Relaxed structures from a DFT study of a vacancy of O in In2O3 (Ia-3)

They can include metastable forms and reference structures, such as a clean host or a free molecule. Learned potentials proposed many of the starting structures, and made any amorphous part.

A periodic cell (In64O95, charge +1, net moment 1 μB), relaxed in HSE06:
159
Lattice="0 -10.157 -10.157 0 -10.157 10.157 -10.157 0 10.157" pbc="T T T"
In -2.207 -10.149 -7.59
O -0.97 -11.58 -6.415
O -1.418 -8.814 -6.049
In -2.539 -12.356 -5.074
In -5.054 -10.155 -5.097
In -0.003 -5.079 -5.077
O -1.416 -13.889 -4.107
O -3.646 -8.812 -4.109
O -4.103 -11.578 -3.736
O -1.339 -11.132 -3.651
O -0.965 -6.497 -3.734
In -2.221 -15.209 -2.555
In -2.877 -10.157 -2.539
In -2.186 -5.075 -2.541
In -0.092 -17.735 -2.264
In -5.066 -12.708 -2.203
O -3.739 -14.259 -1.417
O -6.424 -11.133 -1.435
O -1.345 -9.179 -1.415
O -0.965 -13.829 -1.343
O -4.109 -8.735 -1.345
O -0.949 -3.63 -1.334
O -1.445 -16.568 -0.99
O -3.661 -11.5 -0.973
O -1.419 -6.41 -0.971
In -0.021 -15.248 0.006
In -2.543 -13.038 0.004
In -7.614 -12.348 0.007
In -5.076 -10.157 -0.012
In 0 -10.154 0.003
In -2.538 -7.955 -0.004
In -2.549 -2.895 -0.003
In -0.096 -0.082 0.045
O -6.584 -8.83 0.894
O -3.659 -16.57 0.974
O -1.424 -11.499 0.97
O -3.66 -6.422 0.968
O -1.463 -1.366 1.004
O -0.96 -18.898 1.335
O -4.116 -13.807 1.343
O -6.063 -11.56 1.339
O -4.107 -3.657 1.343
O -1.35 -14.267 1.42
O -8.839 -11.127 1.407
O -3.762 -9.181 1.417
O -0.981 -8.736 1.353
O -6.407 -6.038 1.437
O -1.343 -4.113 1.418
In -0.007 -12.695 2.192
In -5.073 -7.617 2.193
In -0.012 -2.563 2.218
In -2.889 -15.231 2.544
In -7.293 -10.162 2.541
In -2.204 -10.157 2.535
In -2.885 -5.077 2.538
In -5.086 -12.693 2.881
In -10.154 -7.622 2.894
In -0.003 -7.615 2.887
In -5.079 -2.541 2.883
O -1.347 -6.048 3.649
O -6.421 -4.113 3.649
O -4.108 -16.656 3.737
O -1.342 -16.207 3.655
O -6.424 -14.267 3.661
O -9.18 -13.821 3.746
O -0.98 -11.578 3.736
O -3.742 -11.123 3.652
O -8.818 -9.193 3.663
O -6.06 -8.741 3.702
O -4.116 -6.498 3.729
O -3.734 -0.978 3.657
O -3.661 -13.888 4.105
O -6.507 -11.503 4.104
O -1.419 -8.811 4.116
O -8.736 -6.424 4.103
O -3.659 -3.736 4.107
In -2.535 -17.425 5.079
In -5.071 -15.233 5.077
In -7.612 -13.047 5.089
In -2.547 -12.352 5.074
In -10.155 -10.164 5.089
In -5.084 -10.158 5.071
In -0.019 -10.158 5.075
In -7.619 -7.963 5.079
In -2.563 -7.272 5.056
In -5.083 -5.08 5.077
In -0.005 -5.071 5.068
In -7.611 -2.911 5.057
O -3.66 -8.813 6.045
O -6.502 -6.424 6.047
O -6.486 -16.588 6.056
O -1.423 -13.885 6.052
O -8.732 -11.515 6.058
O -6.049 -13.82 6.423
O -4.106 -11.576 6.417
O -9.183 -8.742 6.425
O -0.999 -6.49 6.384
O -6.052 -3.66 6.42
O -6.398 -19.348 6.472
O -3.728 -16.201 6.5
O -8.819 -14.296 6.528
O -1.34 -11.116 6.506
O -6.419 -9.187 6.492
O -3.742 -6.047 6.493
O -8.816 -4.103 6.502
In -5.057 -17.77 7.272
In -10.151 -12.698 7.284
In -0.011 -12.696 7.267
In -5.077 -7.618 7.274
In -7.266 -15.252 7.612
In -7.958 -10.158 7.622
In -2.883 -10.156 7.611
In -7.275 -5.083 7.618
In -5.081 -12.691 7.956
In -10.153 -7.617 7.963
O -8.806 -16.378 8.736
O -3.727 -14.254 8.728
O -6.414 -11.128 8.737
O -1.261 -9.175 8.745
O -8.81 -6.05 8.742
O -6.032 -16.639 8.815
O -9.183 -11.576 8.821
O -4.067 -8.735 8.809
O -6.043 -6.502 8.814
O -9.173 -1.295 8.794
O -6.51 -13.903 9.183
O -3.644 -11.492 9.182
O -8.736 -8.814 9.19
O -6.507 -3.727 9.183
In -7.566 -17.357 10.202
In -5.06 -15.219 10.153
In -7.618 -12.353 10.159
In -5.071 -10.159 10.161
In -2.544 -7.946 10.172
In -7.615 -7.277 10.158
In -10.151 -5.081 10.16
In -5.086 -5.074 10.16
O -8.744 -13.908 11.111
O -6.494 -8.817 11.127
O -8.739 -3.724 11.132
O -9.189 -16.663 11.493
O -6.049 -11.581 11.5
O -9.182 -6.499 11.51
O -8.815 -11.128 11.59
O -3.727 -9.181 11.58
O -6.424 -6.049 11.577
In -5.081 -7.613 12.351
In -7.972 -15.228 12.703
In -7.273 -10.16 12.703
In -7.957 -5.083 12.7
O -9.193 -13.819 13.884
O -8.811 -9.185 13.863
O -6.048 -8.736 13.884
O -6.497 -11.503 14.271
O -8.739 -6.429 14.279
In -7.599 -7.954 15.234
O -8.752 -11.534 16.161
O -9.141 -8.774 16.712
In -7.887 -10.279 17.636

A periodic cell (In64O95, charge +2), relaxed in HSE06:
159
Lattice="0 -10.157 -10.157 0 -10.157 10.157 -10.157 0 10.157" pbc="T T T"
In -2.187 -10.151 -7.613
O -0.972 -11.578 -6.421
O -1.415 -8.807 -6.058
In -2.546 -12.345 -5.082
In -5.073 -10.159 -5.079
In -0.01 -10.152 -5.083
O -1.436 -13.889 -4.11
O -3.652 -8.804 -4.108
O -4.116 -11.575 -3.738
O -1.354 -11.118 -3.66
O -0.968 -6.497 -3.747
In -0.034 -12.686 -2.89
In -2.188 -5.08 -2.553
In -2.203 -15.236 -2.538
In -2.897 -10.153 -2.545
In -0.015 -17.79 -2.202
In -5.084 -12.696 -2.196
O -3.731 -14.254 -1.413
O -6.427 -11.13 -1.414
O -1.355 -9.171 -1.435
O -0.964 -13.81 -1.347
O -4.14 -8.693 -1.331
O -1.031 -3.657 -1.35
O -1.408 -16.576 -0.97
O -3.659 -11.482 -0.976
O -1.443 -6.412 -0.98
In -5.078 -15.232 0.003
In -2.541 -13.03 -0.008
In -7.623 -12.36 0.001
In -10.148 -10.153 0.004
In -5.089 -10.162 0.003
In -0.036 -10.127 -0.004
In -2.523 -7.985 -0.005
In -0.013 -5.083 0.006
In -2.54 -2.868 0.021
In -4.92 -5.224 0.05
O -3.652 -16.577 0.967
O -1.422 -11.498 0.968
O -6.496 -8.796 0.978
O -3.58 -6.468 1.032
O -1.425 -1.334 0.972
O -0.956 -18.882 1.34
O -0.975 -8.733 1.347
O -4.139 -3.678 1.322
O -1.295 -14.254 1.413
O -4.088 -13.816 1.355
O -6.057 -11.58 1.356
O -8.814 -11.13 1.418
O -3.738 -9.2 1.415
O -6.374 -6.045 1.389
O -1.362 -4.1 1.424
In -0.019 -12.689 2.203
In -5.061 -7.656 2.23
In 0.001 -2.534 2.194
In -2.866 -15.236 2.529
In -7.282 -10.166 2.544
In -2.198 -10.152 2.542
In -2.867 -5.07 2.582
In -5.075 -12.693 2.888
In -10.143 -7.61 2.875
In 0 -7.618 2.887
In -5.083 -2.549 2.895
O -1.331 -16.198 3.644
O -3.733 -11.126 3.647
O -3.74 -0.975 3.646
O -4.09 -16.657 3.733
O -6.424 -14.265 3.725
O -9.187 -13.816 3.727
O -0.965 -11.572 3.733
O -8.812 -9.188 3.661
O -4.112 -6.503 3.747
O -1.344 -6.058 3.661
O -6.416 -4.116 3.662
O -6.06 -8.745 3.752
O -3.658 -13.89 4.117
O -6.497 -11.51 4.128
O -1.42 -8.814 4.11
O -8.721 -6.422 4.093
O -3.662 -3.736 4.105
In -2.509 -12.35 5.049
In -2.524 -17.431 5.068
In -5.048 -15.239 5.069
In -7.642 -13.031 5.077
In -5.074 -10.147 5.065
In -7.627 -7.969 5.092
In -2.54 -7.278 5.089
In -5.083 -5.09 5.095
In -0.031 -5.074 5.057
In -7.616 -2.884 5.078
O -6.464 -16.629 5.982
O -1.417 -13.892 6.041
O -8.755 -11.514 6.061
O -3.666 -8.81 6.052
O -6.505 -6.445 6.063
O -4.07 -11.564 6.368
O -9.186 -8.744 6.422
O -0.974 -6.498 6.424
O -6.054 -3.666 6.424
O -6.417 -19.336 6.503
O -3.735 -16.188 6.507
O -8.842 -14.269 6.471
O -1.336 -11.125 6.496
O -6.415 -9.235 6.545
O -3.741 -6.056 6.511
O -8.818 -4.109 6.484
O -6.111 -13.867 6.601
In -5.059 -17.774 7.259
In -0.002 -12.697 7.273
In -5.088 -7.622 7.29
In -7.376 -15.408 7.421
In -7.976 -10.181 7.608
In -2.852 -10.123 7.597
In -7.28 -5.081 7.623
In -4.954 -12.654 7.861
In -10.152 -7.61 7.95
O -8.803 -16.212 8.713
O -6.444 -11.395 8.738
O -1.341 -9.179 8.743
O -8.827 -6.051 8.738
O -6.063 -16.481 8.783
O -3.85 -14.258 8.751
O -9.218 -11.548 8.819
O -4.119 -8.765 8.817
O -6.055 -6.5 8.826
O -9.195 -1.424 8.813
O -8.726 -18.957 9.184
O -3.639 -11.496 9.159
O -8.722 -8.832 9.184
O -6.499 -3.737 9.19
In -10.148 -15.227 10.135
In -7.617 -17.423 10.163
In -7.714 -12.201 10.234
In -5.049 -10.179 10.17
In -2.532 -7.958 10.162
In -7.618 -7.277 10.16
O -8.58 -13.91 10.992
O -6.491 -8.844 11.105
O -8.748 -3.743 11.127
O -9.161 -16.62 11.49
O -6.057 -11.59 11.489
O -9.188 -6.505 11.502
O -8.856 -11.095 11.626
O -3.726 -9.191 11.575
O -6.419 -6.054 11.595
In -5.067 -7.617 12.346
In -7.927 -15.237 12.687
In -7.26 -10.141 12.716
In -7.962 -5.084 12.706
O -9.168 -13.819 13.833
O -8.815 -9.189 13.81
O -6.037 -8.74 13.882
O -6.499 -11.503 14.255
O -8.737 -6.423 14.278
In -10.146 -15.236 15.218
In -10.153 -10.155 15.239
In -7.625 -8 15.209
O -8.733 -11.503 16.201
O -9.18 -8.737 16.58
In -7.959 -10.163 17.775

A periodic cell (In64O95, charge +1, net moment 1 μB), relaxed in HSE06:
159
Lattice="0 -10.157 -10.157 0 -10.157 10.157 -10.157 0 10.157" pbc="T T T"
In -2.19 -10.154 -7.614
O -0.971 -11.578 -6.421
O -1.418 -8.81 -6.053
In -2.544 -12.348 -5.079
In -0.007 -10.155 -5.081
O -1.432 -13.891 -4.11
O -3.655 -8.808 -4.107
O -4.114 -11.576 -3.735
O -1.35 -11.123 -3.658
O -0.972 -6.498 -3.741
In -0.021 -12.692 -2.886
In -2.202 -15.237 -2.541
In -2.892 -10.155 -2.542
In -2.195 -5.079 -2.547
In -0.012 -17.788 -2.204
In -5.082 -12.697 -2.195
O -3.734 -14.259 -1.416
O -6.425 -11.129 -1.416
O -1.351 -9.177 -1.43
O -0.969 -13.814 -1.346
O -4.13 -8.709 -1.335
O -1.011 -3.658 -1.349
O -1.417 -16.58 -0.974
O -3.659 -11.489 -0.972
O -1.435 -6.415 -0.976
In -5.079 -15.234 0.002
In -0.002 -15.237 -0.014
In -2.541 -13.035 -0.005
In -7.62 -12.357 0
In -10.149 -10.154 0.002
In -5.085 -10.161 0.002
In -0.018 -10.142 -0.005
In -2.529 -7.975 -0.004
In -4.982 -5.161 0.044
In -0.007 -5.081 0.002
In -2.535 -2.869 0.014
O -3.654 -16.578 0.969
O -1.419 -11.501 0.967
O -6.496 -8.803 0.974
O -3.615 -6.445 1.003
O -1.419 -1.336 0.973
O -0.962 -18.887 1.342
O -0.971 -8.736 1.342
O -4.118 -3.663 1.334
O -1.317 -14.26 1.416
O -4.097 -13.816 1.352
O -6.053 -11.579 1.352
O -8.812 -11.129 1.419
O -3.735 -9.193 1.417
O -6.396 -6.05 1.406
O -1.351 -4.103 1.422
In -0.005 -12.697 2.192
In -5.067 -7.643 2.216
In -2.874 -15.237 2.534
In -7.278 -10.163 2.542
In -2.193 -10.156 2.537
In -2.871 -5.072 2.566
In -5.076 -12.695 2.886
In -10.149 -7.616 2.88
In -5.081 -2.545 2.893
O -3.732 -11.128 3.648
O -4.098 -16.658 3.734
O -1.337 -16.202 3.65
O -6.424 -14.264 3.705
O -9.187 -13.816 3.726
O -0.963 -11.577 3.728
O -8.812 -9.189 3.66
O -6.055 -8.743 3.745
O -4.109 -6.503 3.741
O -1.344 -6.057 3.656
O -6.417 -4.115 3.662
O -3.736 -0.972 3.654
O -3.659 -13.891 4.115
O -6.496 -11.508 4.121
O -1.419 -8.816 4.106
O -8.729 -6.425 4.102
O -3.66 -3.736 4.107
In -2.531 -17.431 5.072
In -5.06 -15.238 5.074
In -7.636 -13.034 5.076
In -2.515 -12.351 5.055
In -5.073 -10.15 5.067
In -7.623 -7.969 5.088
In -2.54 -7.278 5.082
In -10.151 -5.08 5.07
In -5.081 -5.086 5.088
In -0.024 -5.077 5.059
In -7.616 -2.886 5.078
In -5.076 -0.002 5.078
O -6.483 -16.613 6.003
O -1.419 -13.893 6.044
O -3.662 -8.812 6.049
O -8.749 -11.51 6.055
O -6.503 -6.438 6.057
O -4.079 -11.569 6.383
O -9.186 -8.743 6.422
O -0.975 -6.501 6.42
O -6.052 -3.664 6.424
O -6.42 -19.34 6.501
O -3.739 -16.195 6.505
O -8.837 -14.271 6.472
O -1.336 -11.126 6.492
O -6.417 -9.218 6.527
O -3.739 -6.055 6.505
O -8.817 -4.11 6.491
O -6.095 -13.853 6.554
In -5.068 -17.776 7.266
In -0.001 -12.697 7.273
In -5.084 -7.62 7.283
In -7.349 -15.358 7.478
In -7.97 -10.174 7.611
In -2.858 -10.132 7.6
In -7.277 -5.08 7.62
In -4.986 -12.658 7.892
In -10.154 -7.614 7.955
O -8.812 -16.213 8.721
O -3.817 -14.255 8.744
O -6.429 -11.3 8.735
O -1.339 -9.182 8.739
O -8.821 -6.05 8.736
O -6.062 -16.531 8.793
O -9.203 -11.562 8.814
O -4.113 -8.752 8.813
O -6.052 -6.499 8.82
O -9.192 -1.424 8.812
O -8.729 -18.964 9.182
O -3.633 -11.491 9.165
O -8.725 -8.825 9.182
O -6.499 -3.736 9.189
In -7.621 -17.427 10.163
In -7.669 -12.279 10.201
In -5.057 -10.171 10.162
In -2.536 -7.961 10.16
In -7.617 -7.275 10.158
O -8.651 -13.909 11.05
O -6.492 -8.831 11.11
O -8.741 -3.74 11.126
O -9.173 -16.639 11.495
O -6.047 -11.586 11.492
O -9.187 -6.503 11.499
O -8.828 -11.118 11.593
O -3.728 -9.19 11.576
O -6.42 -6.051 11.589
In -5.072 -7.618 12.348
In -10.155 -2.535 12.35
In -7.942 -15.241 12.697
In -7.264 -10.151 12.702
In -7.962 -5.083 12.702
In -10.156 -7.62 13.039
O -8.814 -9.193 13.805
O -9.175 -13.82 13.858
O -6.042 -8.741 13.883
O -6.499 -11.503 14.259
O -8.739 -6.426 14.269
In -10.152 -10.159 15.233
In -7.624 -7.99 15.213
O -8.733 -11.504 16.203
O -9.183 -8.74 16.576
In -7.96 -10.162 17.773
